Relaxed structures: amorphous SiO2/HfO2 with an oxide layer of 50% Pr and 50% V

Each slab has the added oxide between SiO2 below and HfO2 above. Learned potentials melted, quenched and relaxed it. DFT then relaxed only its middle, for up to 12 steps.

A slab (Hf24O112Pr4Si24V4), relaxed in r2SCAN:
168
Lattice="10.5 0 0 0 10.5 0 0 0 30" pbc="T T F"
O 7.008 1.477 5.455
O 7.602 4.289 5.488
O 7.91 9.407 5.541
O 3.692 1.853 5.656
O 8.846 6.849 5.714
O 3.615 4.779 5.756
O 2.352 7.379 5.831
O 5.194 10.15 5.859
O 0.074 8.82 6.064
Si 6.789 10.482 6.1
Si 7.038 2.917 6.225
O 2.514 9.981 6.158
Si 9.007 8.393 6.267
Si 3.836 0.393 6.41
Si 3.943 3.288 6.41
Si 7.943 5.652 6.361
Si 2.973 6.073 6.579
Si 1.629 8.667 6.552
O 6.534 6.389 6.673
O 5.534 3.272 6.766
O 1.665 5.462 7.33
O 8.116 2.613 7.391
O 2.869 3.189 7.64
O 4.109 6.675 7.585
O 8.678 5.124 7.725
O 6.96 10.434 7.721
O 0.127 3.354 7.944
O 8.649 8.45 7.865
O 3.984 0.674 8.015
Si 5.672 6.67 8.004
Si 1.584 4.051 8.108
Si 9.042 3.619 8.239
O 1.655 8.47 8.178
Si 7.398 9.168 8.641
O 6.181 8.06 8.7
O 5.913 5.393 8.972
Si 3.835 0.597 9.611
O 1.715 4.175 9.708
Si 1.652 8.828 9.735
O 8.775 3.561 9.836
O 5.962 3.099 9.995
O 2.914 9.816 10.05
O 3.15 1.967 10.109
O 0.233 9.498 10.087
O 8.03 9.653 10.05
O 5.357 0.538 10.245
Si 5.601 4.64 10.394
O 9.727 1.253 10.472
O 1.659 7.452 10.61
Si 2.797 3.444 10.665
Si 9.43 10.191 10.691
O 4.003 4.522 10.753
Si 5.979 1.855 11.011
Si 8.938 2.531 11.07
O 7.517 1.88 11.578
O 6.348 5.221 11.693
Si 0.979 6.947 11.993
O 2.068 3.181 12.084
O 9.919 7.45 12.12
O 4.931 2.099 12.221
O 0.83 5.381 12.211
O 9.816 3.208 12.266
O 9.298 9.933 12.307
Si 0.762 3.857 12.75
O 1.994 7.562 13.133
Si 9.105 8.496 13.051
O 5.175 10.226 13.314
O 2.75 0.801 13.419
Si 4.313 1.107 13.37
O 7.553 8.178 13.452
Pr 6.559 5.769 13.879
O 0.886 3.725 14.349
O 4.895 7.563 14.255
O 9.945 8.587 14.441
V 3.134 7.255 14.493
O 7.153 3.47 14.59
O 4.761 1.948 14.703
Hf 6.132 9.242 14.653
Pr 1.152 10.335 14.737
O 3.059 5.662 14.974
O 8.523 5.975 15.093
O 7.081 0.524 15.173
O 9.911 1.228 15.416
V 6.472 2.277 15.545
O 2.511 8.336 15.566
Pr 2.931 3.398 15.879
Pr 9.574 3.821 15.9
Hf 9.445 7.436 16.079
O 2.718 0.787 16.228
O 4.993 9.63 16.315
O 7.59 8.63 16.364
O 5.567 5.784 16.503
Hf 8.704 0.34 16.609
O 5.353 2.989 16.7
O 7.721 2.211 16.837
O 0.116 6.03 16.77
O 10.247 9.383 16.939
O 1.051 3.123 17.086
V 3.755 10.381 17.205
Si 7.455 8.345 18.037
V 5.189 6.02 18.073
O 3.774 6.901 18.153
O 8.847 7.461 18.158
O 2.927 9.3 18.192
O 3.975 4.274 18.336
O 4.369 1.037 18.412
O 9.497 1.051 18.412
O 9.319 4.131 18.401
O 6.255 7.439 18.552
O 7.511 9.871 18.604
O 1.451 0.804 18.694
Hf 5.47 2.864 18.736
Hf 10.412 6.05 18.809
Hf 0.456 2.619 18.923
Hf 0.468 9.563 18.96
O 6.414 4.71 19.082
O 1.141 7.579 19.203
O 1.249 4.695 19.348
O 7.05 2.278 19.801
Hf 8.318 0.714 20.038
Hf 3.119 7.97 19.996
Hf 2.982 0.697 20.101
Hf 8.149 4.168 20.055
Hf 2.997 4.274 20.14
O 1.902 2.506 20.336
O 9.62 9.716 20.443
O 9.488 2.511 20.529
O 4.375 2.634 20.469
O 9.304 5.794 20.473
O 4.32 9.529 20.518
O 1.818 9.58 20.5
O 3.923 6.079 20.558
O 3.051 0.786 22.192
O 8.301 0.768 22.191
O 3.051 4.279 22.185
O 8.301 4.269 22.186
O 3.051 7.788 22.188
O 8.301 7.772 22.189
O 0.33 0.779 22.387
O 5.58 0.777 22.384
O 0.33 4.276 22.387
O 5.58 4.277 22.381
O 0.328 7.781 22.388
O 5.58 7.78 22.383
Hf 4.465 2.527 22.67
Hf 9.716 2.526 22.673
Hf 4.468 6.028 22.667
Hf 9.718 6.026 22.672
Hf 4.464 9.529 22.674
Hf 9.714 9.528 22.676
Hf 1.801 0.781 23.778
Hf 7.05 0.772 23.776
Hf 1.806 4.279 23.773
Hf 7.053 4.271 23.771
Hf 1.803 7.782 23.775
Hf 7.051 7.772 23.774
O 3.098 2.535 24.147
O 8.345 2.52 24.144
O 3.101 6.032 24.139
O 8.35 6.016 24.144
O 3.096 9.533 24.149
O 8.345 9.517 24.15
O 0.655 2.531 24.203
O 5.904 2.525 24.198
O 0.66 6.031 24.198
O 5.907 6.025 24.195
O 0.653 9.534 24.204
O 5.903 9.525 24.202

A slab (Hf24O112Pr4Si24V4), relaxed in r2SCAN:
168
Lattice="10.5 0 0 0 10.5 0 0 0 30" pbc="T T F"
O 9.705 2.914 5.433
O 0.666 5.363 5.351
O 2.442 7.147 5.72
O 4.953 0.424 5.791
O 10.183 0.298 5.86
O 7.594 1.298 5.871
O 0.193 8.203 5.957
O 2.316 9.972 5.957
Si 9.18 1.547 6.209
Si 10.303 4.247 6.166
O 4.221 5.457 6.199
Si 0.956 6.766 6.174
O 5.508 2.968 6.326
O 4.506 8.368 6.419
Si 0.749 9.684 6.423
Si 6.073 1.426 6.473
O 6.653 5.391 6.464
Si 3.874 9.891 6.494
O 9.153 5.271 6.625
Si 3.725 6.947 6.656
Si 5.353 4.503 6.843
O 0.578 3.699 7.487
Si 7.882 5.614 7.47
O 9.308 1.839 7.808
O 0.909 6.389 7.773
O 6.154 0.969 8.039
O 7.91 7.113 8.12
O 0.769 9.697 8.056
O 3.804 10.355 8.058
O 3.369 6.848 8.253
O 5.13 4.514 8.464
Si 10.492 2.656 8.583
O 7.689 4.542 8.691
Si 4.909 0.551 9.008
O 1.204 1.643 8.961
Si 2.011 6.292 8.959
Si 1.077 0.025 9.442
O 4.402 1.946 9.624
Si 6.352 4.781 9.571
Si 7.905 7.317 9.738
O 2.204 4.93 9.806
O 9.766 3.274 9.87
O 9.499 7.127 9.974
O 1.593 7.427 10.06
O 6.685 6.272 10.199
O 5.292 10.06 10.224
O 0.067 9.594 10.399
O 2.304 0.105 10.546
O 7.683 8.74 10.525
O 6.136 3.702 10.745
Si 0.199 7.975 10.669
Si 4.926 2.65 10.976
Si 2.311 4.292 11.298
O 3.681 3.492 11.504
Si 9.914 3.617 11.454
O 1.04 3.38 11.617
O 9.535 5.19 11.671
Si 5.283 10.336 11.822
O 5.401 1.462 11.992
O 0.078 7.525 12.24
Si 7.784 8.837 12.168
V 2.419 0.081 12.334
O 9.082 2.797 12.516
O 2.401 5.363 12.544
O 3.936 9.749 12.54
O 8.025 7.291 12.601
O 6.384 9.496 12.611
Si 9.429 6.437 12.697
O 8.847 9.806 12.938
O 1.359 9.74 13.144
O 2.721 1.571 13.228
V 2.274 4.801 14.214
O 9.509 5.876 14.194
O 0.915 3.956 14.398
Si 9.135 10.329 14.459
O 10.144 1.078 14.729
Si 3.258 1.981 14.712
Pr 9.038 3.269 14.747
O 3.532 3.62 14.701
O 5.909 7.1 14.838
O 7.657 0.587 14.946
O 4.737 1.23 14.88
O 2.172 6.219 15.168
O 9.877 9.154 15.311
V 6.142 0.825 15.849
O 2.238 1.53 15.838
O 6.938 4.355 15.826
V 6.855 6.155 15.862
Pr 10.459 6.889 16.11
Pr 3.918 7.52 16.205
Hf 0.792 0.162 16.332
O 9.668 4.497 16.609
O 8.195 6.848 16.562
O 5.832 9.847 16.646
O 2.188 9.196 16.68
O 6.245 2.063 16.949
O 5.71 6.036 17.168
O 9.506 0.278 17.309
O 3.303 5.919 17.788
Hf 6.068 4.131 17.867
O 1.3 0.649 18.326
O 0.68 5.833 18.264
O 4.24 8.406 18.373
O 0.783 3.171 18.538
Hf 9.681 4.354 18.546
O 7.817 3.39 18.561
O 4.243 3.455 18.579
O 7.706 8.359 18.577
O 0.466 8.554 18.581
Hf 2.315 4.537 18.737
Hf 5.963 9.487 18.738
Hf 2.58 9.67 18.883
Hf 9.252 9.72 18.887
O 4.449 0.36 18.969
O 7.314 0.369 19.235
O 6.431 5.555 19.485
O 9.32 5.884 19.876
Pr 4.314 6.649 19.928
Hf 0.845 1.736 20.04
Hf 0.634 7.087 19.996
Hf 4.12 1.963 20.107
Hf 7.898 2.03 20.138
Hf 7.696 7.008 20.106
O 9.619 0.679 20.228
O 2.194 5.697 20.311
O 2.367 8.349 20.424
O 2.491 0.595 20.471
O 5.986 2.726 20.544
O 2.478 3.132 20.502
O 9.572 3.184 20.522
O 6.002 8.35 20.522
O 9.421 8.329 20.613
O 0.72 1.926 22.222
O 4.223 1.923 22.217
O 7.721 1.927 22.216
O 0.728 7.176 22.204
O 4.223 7.175 22.215
O 7.722 7.177 22.207
O 0.728 4.451 22.406
O 4.225 4.451 22.407
O 7.726 4.455 22.405
O 0.726 9.706 22.401
O 4.227 9.702 22.413
O 7.724 9.705 22.408
Hf 2.476 3.336 22.701
Hf 5.976 3.337 22.696
Hf 9.474 3.339 22.701
Hf 2.475 8.588 22.692
Hf 5.976 8.589 22.698
Hf 9.475 8.592 22.686
Hf 0.724 0.671 23.802
Hf 4.226 0.674 23.802
Hf 7.725 0.676 23.8
Hf 0.728 5.928 23.79
Hf 4.227 5.922 23.797
Hf 7.726 5.927 23.793
O 2.475 1.968 24.177
O 5.973 1.968 24.171
O 9.469 1.972 24.178
O 2.478 4.777 24.222
O 5.976 4.776 24.221
O 9.477 4.782 24.22
O 2.47 7.22 24.167
O 5.979 7.217 24.17
O 9.476 7.223 24.157
O 2.471 10.025 24.221
O 5.978 10.026 24.229
O 9.477 10.028 24.218

A slab (Hf24O112Pr4Si24V4), relaxed in r2SCAN:
168
Lattice="10.5 0 0 0 10.5 0 0 0 30" pbc="T T F"
O 6.724 8.22 5.229
O 9.567 7.525 5.251
O 1.742 6.793 5.706
O 4.538 7.1 5.75
Si 8.147 7.855 6.018
Si 0.199 6.823 6.229
Si 5.357 8.448 6.168
O 7.968 3.675 6.399
O 10.166 5.298 6.478
Si 3.17 6.574 6.479
O 4.016 9.436 6.51
O 6.979 1.038 6.691
O 5.403 3.307 6.679
O 3.407 5.007 6.73
O 8.493 9.266 6.801
O 7.877 6.436 6.863
Si 6.842 2.643 7.027
Si 8.683 5.002 7.085
O 6.141 8.973 7.525
Si 7.304 10.127 7.512
Si 4.506 4.257 7.646
O 0.11 7.643 7.631
O 3.148 7.397 7.883
Si 3.329 9.028 7.958
O 1.824 9.548 8.208
O 6.963 2.756 8.637
O 5.345 5.358 8.559
O 3.683 3.305 8.657
O 8.854 4.557 8.658
Si 0.592 8.653 8.794
O 7.638 0.006 9.039
O 9.391 1.949 9.284
O 4.172 9.455 9.274
O 10.077 9.801 9.278
Si 8.35 3.223 9.432
Si 9.038 0.42 9.7
Si 3.408 2.483 10.045
Si 5.073 5.885 10.123
O 2.394 1.147 10.172
O 0.842 7.828 10.186
O 3.456 5.788 10.258
O 4.837 1.868 10.529
O 5.278 7.495 10.616
Si 4.589 8.944 10.701
O 8.334 3.563 11.009
O 2.833 3.47 11.201
O 5.902 5.018 11.154
O 8.876 0.351 11.298
O 3.105 9.159 11.429
Si 2.398 0.178 11.507
Si 2.764 5.061 11.537
O 1.223 5.565 11.475
O 5.527 9.992 11.517
Si 0.734 7.101 11.646
Si 4.964 0.993 11.897
O 0.917 0.005 12.17
O 9.668 7.194 12.249
Si 9.955 0.755 12.429
O 10.231 2.338 12.407
O 3.446 0.872 12.528
Si 9.024 3.428 12.498
O 3.622 5.418 12.868
O 1.604 7.705 12.868
O 5.816 1.761 12.96
O 9.707 4.787 13.035
Pr 5.758 4.146 13.25
O 7.886 3.043 13.535
Si 9.207 6.225 13.506
O 9.359 0.178 13.797
O 7.602 5.999 13.95
Pr 3.822 7.655 13.853
Pr 0.435 9.033 14.451
Pr 7.221 0.961 14.679
O 5.824 9.232 14.665
O 1.588 4.387 14.906
O 9.759 6.924 14.85
O 2.666 9.182 15.085
O 5.766 2.847 15.425
O 5.662 5.686 15.542
Si 7.21 6.103 15.58
O 3.215 6.631 15.846
O 8.837 1.998 16.069
O 7.425 7.66 16.073
O 0.259 0.225 16.231
Si 6.223 8.841 16.174
V 1.663 4.295 16.474
O 0.667 8.115 16.621
O 8.118 5.379 16.711
O 0.932 2.76 16.839
O 3.619 4.083 16.841
V 10.146 1.537 16.949
V 4.943 2.805 16.889
Hf 2.587 8.319 16.875
O 7.037 10.066 16.874
Hf 9.588 7.029 17.018
O 4.96 8.261 17.026
O 4.45 1.206 17.055
O 0.587 5.491 17.121
Hf 4.437 5.955 17.322
O 6.024 3.384 18.134
O 9.038 8.554 18.286
O 2.989 6.818 18.409
O 9.365 1.014 18.533
O 6.053 6.184 18.61
O 2.547 9.341 18.565
O 2.575 1.567 18.783
O 9.581 3.74 18.821
Hf 3.97 0.201 18.949
O 1.978 4.279 18.905
O 9.488 6.157 18.907
Hf 7.766 10.256 18.887
Hf 7.737 4.936 18.978
O 5.992 0.765 19.054
V 0.489 4.801 19.454
O 4.452 8.893 20.091
Hf 2.593 7.83 20.183
Hf 9.458 7.761 20.231
O 7.5 8.779 20.231
Hf 9.524 2.193 20.304
Hf 5.849 2.418 20.302
Hf 2.477 2.664 20.346
O 7.569 3.495 20.321
O 4.293 3.568 20.29
Hf 5.846 7.436 20.319
O 0.69 8.595 20.333
O 0.793 6.17 20.584
O 7.925 0.926 20.695
O 7.663 6.197 20.666
O 4.103 1.076 20.783
O 0.672 1.192 20.779
O 0.549 3.688 20.789
O 4.151 6.446 20.8
O 2.439 2.195 22.39
O 5.951 2.196 22.387
O 9.444 2.202 22.387
O 2.448 7.445 22.382
O 5.943 7.447 22.384
O 9.443 7.45 22.381
O 2.445 4.915 22.578
O 5.944 4.917 22.574
O 9.444 4.922 22.582
O 2.442 10.167 22.579
O 5.943 10.169 22.583
O 9.443 10.172 22.578
Hf 0.693 0.787 22.871
Hf 4.193 0.782 22.87
Hf 7.693 0.788 22.872
Hf 0.695 6.034 22.865
Hf 4.194 6.033 22.865
Hf 7.693 6.036 22.864
Hf 2.443 3.448 23.973
Hf 5.945 3.45 23.969
Hf 9.444 3.449 23.973
Hf 2.442 8.695 23.968
Hf 5.943 8.697 23.971
Hf 9.442 8.7 23.966
O 0.691 2.154 24.348
O 4.196 2.153 24.339
O 7.698 2.155 24.347
O 0.696 7.403 24.336
O 4.194 7.401 24.34
O 7.692 7.404 24.339
O 0.695 4.597 24.396
O 4.194 4.595 24.395
O 7.691 4.598 24.393
O 0.691 9.845 24.395
O 4.19 9.843 24.398
O 7.694 9.846 24.396

A slab (Hf24O112Pr4Si24V4), relaxed in r2SCAN:
168
Lattice="10.5 0 0 0 10.5 0 0 0 30" pbc="T T F"
O 8.241 4.316 5.343
O 5.349 4.508 5.475
O 0.232 5.026 5.462
O 10.277 2.437 5.864
O 2.716 5.594 5.876
O 0.695 7.567 5.932
Si 9.689 3.949 6.048
O 0.072 10.287 6.11
Si 6.854 4.629 6.157
O 8.18 1.117 6.304
Si 1.188 6.043 6.279
O 2.595 9.152 6.291
Si 3.985 4.705 6.401
O 5.634 1.477 6.524
O 3.477 3.138 6.639
Si 0.996 9.025 6.599
Si 9.772 1.103 6.662
O 6.851 6.189 6.667
O 5.046 8.304 7.104
Si 7.044 1.832 7.219
Si 4.295 1.884 7.336
O 6.988 3.467 7.309
Si 3.743 9.258 7.44
Si 5.669 6.847 7.606
O 3.729 0.395 7.654
O 9.613 4.097 7.675
O 4.532 5.652 7.651
O 0.929 5.877 7.89
O 0.747 9.041 8.209
O 9.845 1.242 8.314
O 7.288 1.22 8.715
O 4.702 2.615 8.721
Si 10.188 5.199 8.714
O 8.426 9.097 8.704
O 3.22 8.6 8.833
O 8.946 6.193 8.998
O 6.398 7.083 9.031
Si 8.624 0.258 9.053
Si 8.022 7.556 9.343
Si 1.721 8.665 9.488
O 6.041 9.717 10.024
O 0.231 4.835 10.172
O 1.308 7.279 10.23
Si 4.374 2.494 10.31
O 3.129 1.475 10.457
O 8.974 0.296 10.626
O 1.677 9.782 10.642
O 7.977 7.702 10.928
O 3.951 3.89 10.999
O 5.684 1.933 11.085
Si 0.76 6.044 11.145
V 6.018 0.191 11.326
Si 2.058 0.693 11.373
O 0.681 1.565 11.365
Pr 5.716 7.772 11.808
Si 9.748 1.006 11.877
O 1.872 5.254 12.018
O 4.511 9.999 11.975
O 4.202 6.261 12.121
Si 3.46 4.886 12.169
O 10.315 6.53 12.333
O 8.841 2.26 12.37
O 7.107 10.007 12.418
O 2.491 0.526 12.927
Pr 8.919 8.326 12.959
O 10.013 10.47 13.101
O 7.006 6.632 13.426
O 3.222 4.229 13.655
Si 9.003 2.966 13.812
O 5.773 4.1 13.776
O 8.431 4.481 13.783
V 4.241 10.371 13.816
Si 6.941 5.162 14.114
O 5.293 9.169 14.111
O 4.976 1.431 14.196
O 0.068 3.101 14.251
Pr 0.748 5.327 14.411
V 4.276 3.112 14.663
O 10.127 7.556 14.761
O 8.258 2.064 14.943
Pr 1.098 0.847 14.955
O 3.058 9.85 15.063
O 2.87 2.389 15.206
O 6.962 5.335 15.762
O 4.613 3.966 16.12
O 9.487 5.718 16.313
O 3.117 7.026 16.28
Si 9.701 7.393 16.305
Si 8.485 1.967 16.543
O 8.317 8.062 16.8
Hf 3.394 8.916 16.849
O 9.882 1.226 16.868
O 1.618 4.822 16.91
Si 8.082 5.054 16.889
O 5.28 8.497 17.015
O 1.897 0.176 17.133
O 7.158 1.167 17.114
Hf 3.59 5.312 17.139
O 0.524 7.868 17.095
O 8.404 3.483 17.187
Hf 6.779 7.799 18.072
O 7.636 5.842 18.224
O 4.763 0.029 18.422
O 4.88 6.225 18.428
Hf 0.799 0.818 18.602
V 6.319 0.917 18.614
O 5.571 2.469 18.83
Hf 1.043 4.559 18.828
O 10.199 6.096 18.826
O 0.152 2.749 18.855
O 3.032 3.978 18.948
O 2.627 8.813 18.89
O 10.186 9.648 18.854
O 7.081 9.653 18.908
Hf 0.803 7.832 19.049
O 2.139 6.279 19.587
O 2.551 1.075 19.845
O 7.764 1.211 19.815
O 7.753 7.705 20.048
Hf 4.059 2.665 20.147
Hf 8.735 5.96 20.226
Hf 4.029 6.191 20.211
Hf 8.714 9.672 20.22
Hf 3.838 9.909 20.154
Hf 9.081 2.728 20.302
O 7.826 4.231 20.325
O 10.14 0.887 20.721
O 10.386 4.434 20.741
O 4.743 8.032 20.657
O 5.061 0.913 20.78
O 4.854 4.442 20.787
O 10.224 7.982 20.755
O 3.774 2.696 22.364
O 9.023 2.689 22.365
O 3.773 6.191 22.364
O 9.022 6.193 22.364
O 3.772 9.689 22.363
O 9.022 9.692 22.365
O 1.053 2.69 22.561
O 6.302 2.691 22.562
O 1.051 6.186 22.561
O 6.301 6.192 22.56
O 1.049 9.689 22.561
O 6.302 9.692 22.561
Hf 5.19 0.94 22.845
Hf 10.438 0.941 22.847
Hf 5.188 4.441 22.847
Hf 10.438 4.438 22.848
Hf 5.188 7.942 22.846
Hf 10.437 7.938 22.847
Hf 7.774 6.191 23.95
Hf 2.524 9.688 23.948
Hf 2.526 2.69 23.951
Hf 7.775 2.69 23.951
Hf 2.525 6.188 23.951
Hf 7.776 9.691 23.952
O 3.822 0.942 24.316
O 9.072 0.944 24.322
O 3.821 4.444 24.323
O 9.069 4.441 24.319
O 3.822 7.94 24.321
O 9.073 7.941 24.323
O 1.38 0.94 24.374
O 6.63 0.94 24.376
O 1.379 4.439 24.377
O 6.628 4.442 24.375
O 1.381 7.939 24.371
O 6.631 7.943 24.374

A slab (Hf24O112Pr4Si24V4), relaxed in r2SCAN:
168
Lattice="10.5 0 0 0 10.5 0 0 0 30" pbc="T T F"
O 6.974 1.133 5.399
O 1.548 0.157 5.624
O 4.211 0.313 5.58
O 9.504 0.503 5.589
O 8.792 3.213 5.589
Si 8.408 1.641 5.988
O 10.424 8.464 6.117
O 9.564 5.928 6.237
Si 5.689 0.572 6.25
Si 2.854 0.858 6.296
Si 0.152 10.073 6.283
O 3.076 2.492 6.371
Si 8.686 4.574 6.534
O 7.142 5.053 6.516
O 6.045 9.573 6.744
Si 9.586 7.378 7.014
O 4.683 4.481 7.133
O 8.088 7.968 7.114
O 5.433 1.809 7.287
Si 4.251 2.934 7.432
O 8.391 1.663 7.623
Si 5.97 5.375 7.58
O 5.741 6.997 7.659
Si 6.633 8.383 7.657
O 2.651 0.529 7.906
O 0.215 10.229 7.918
O 0.504 2.255 7.961
O 9.149 4.119 8.028
Si 9.465 2.589 8.425
Si 1.196 0.878 8.54
O 10.138 7.206 8.548
O 3.826 2.789 8.972
O 6.43 4.784 9.016
O 6.766 9.087 9.099
O 5.053 0.455 10.018
O 9.229 2.345 9.984
Si 0.312 7.214 10.021
O 0.967 0.97 10.166
Si 4.454 1.964 10.239
O 0.805 5.69 10.365
O 1.561 8.211 10.441
Si 6.067 9.72 10.398
Si 5.968 4.553 10.562
O 5.607 2.988 10.688
O 4.949 5.814 10.781
Si 10.4 1.901 11.009
O 9.604 7.679 11.003
O 5.35 8.458 11.119
O 7.291 10.376 11.222
O 3.33 1.928 11.385
O 0.555 3.261 11.564
Si 0.352 4.86 11.698
Si 4.969 7.046 11.85
O 6.858 4.628 11.931
O 9.287 5.274 11.913
Si 2.319 8.51 11.873
O 3.039 9.942 11.959
O 9.575 1.07 12.158
Si 8.844 6.832 12.153
O 3.401 7.354 12.232
O 7.322 7.243 12.336
Si 8.006 0.539 12.485
Si 3.147 0.931 12.662
O 1.127 5.406 13
O 7.092 1.711 13.096
O 1.286 8.407 13.149
O 5.277 6.19 13.34
Si 6.279 4.85 13.422
O 1.792 1.16 13.47
O 4.508 1.114 13.558
O 9.467 7.248 13.637
O 8.374 9.94 13.586
O 5.251 8.753 13.779
O 5.516 3.551 14.003
Si 5.813 1.919 14.12
Pr 0.183 10.276 14.215
Hf 0.786 6.763 14.369
O 7.47 5.223 14.511
Pr 7.4 8.065 14.579
V 4.302 7.833 14.781
O 2.887 6.415 14.92
O 10.089 5.397 15.509
O 3.248 8.986 15.541
O 6.241 1.458 15.594
O 2.754 3.58 15.593
O 9.052 2.942 15.748
V 8.643 4.566 15.745
O 0.453 8.331 15.801
O 5.408 7.404 15.908
V 3.038 5.104 16.128
O 8.854 9.899 16.077
O 1.095 0.434 16.443
O 8.431 7.449 16.955
Pr 1.04 2.645 17.093
O 1.657 5.414 17.112
V 9.482 8.732 17.146
Hf 2.034 9.314 17.062
O 4.378 5.239 17.163
O 7.998 4.909 17.293
Pr 7.682 1.194 17.371
O 0.558 8.366 18.211
O 9.635 2.186 18.393
O 2.893 7.674 18.511
O 3.106 10.24 18.471
O 2.934 2.426 18.569
O 6.062 2.437 18.609
O 6.225 7.569 18.64
O 8.935 9.531 18.647
Hf 4.537 6.408 18.849
O 6.187 10.35 18.787
Hf 7.836 6.202 18.909
Hf 1.242 6.266 18.964
Hf 4.547 1.077 19.11
O 9.752 6.64 19.278
O 0.763 4.294 19.351
O 5.982 5.247 19.62
O 3.032 5.342 19.758
O 8.297 4.522 20.003
Hf 9.741 3.062 20.14
Hf 2.571 3.441 20.227
Hf 10.002 8.61 20.175
Hf 6.146 8.895 20.188
Hf 6.5 3.429 20.253
Hf 2.748 9.055 20.262
O 0.984 9.916 20.401
O 4.532 7.622 20.642
O 7.939 7.818 20.642
O 4.445 10.213 20.637
O 4.508 2.49 20.695
O 1.228 7.405 20.707
O 8.004 2.096 20.759
O 1.028 2.266 20.805
O 2.779 3.469 22.378
O 6.29 3.467 22.381
O 9.786 3.469 22.381
O 2.782 8.716 22.373
O 6.29 8.716 22.375
O 9.785 8.717 22.374
O 2.781 0.94 22.573
O 6.286 0.939 22.57
O 9.783 0.94 22.576
O 2.784 6.189 22.574
O 6.283 6.187 22.57
O 9.782 6.188 22.574
Hf 1.032 2.056 22.865
Hf 4.533 2.053 22.857
Hf 8.035 2.057 22.863
Hf 1.032 7.303 22.855
Hf 4.534 7.303 22.858
Hf 8.033 7.305 22.856
Hf 2.782 4.717 23.965
Hf 6.283 4.719 23.964
Hf 9.782 4.718 23.967
Hf 2.782 9.964 23.96
Hf 6.285 9.968 23.96
Hf 9.783 9.965 23.961
O 1.035 3.421 24.341
O 4.53 3.422 24.329
O 8.038 3.423 24.34
O 1.035 8.668 24.33
O 4.534 8.671 24.329
O 8.036 8.671 24.331
O 1.032 0.611 24.391
O 4.534 0.612 24.383
O 8.033 0.614 24.39
O 1.032 5.864 24.388
O 4.535 5.865 24.391
O 8.029 5.866 24.388
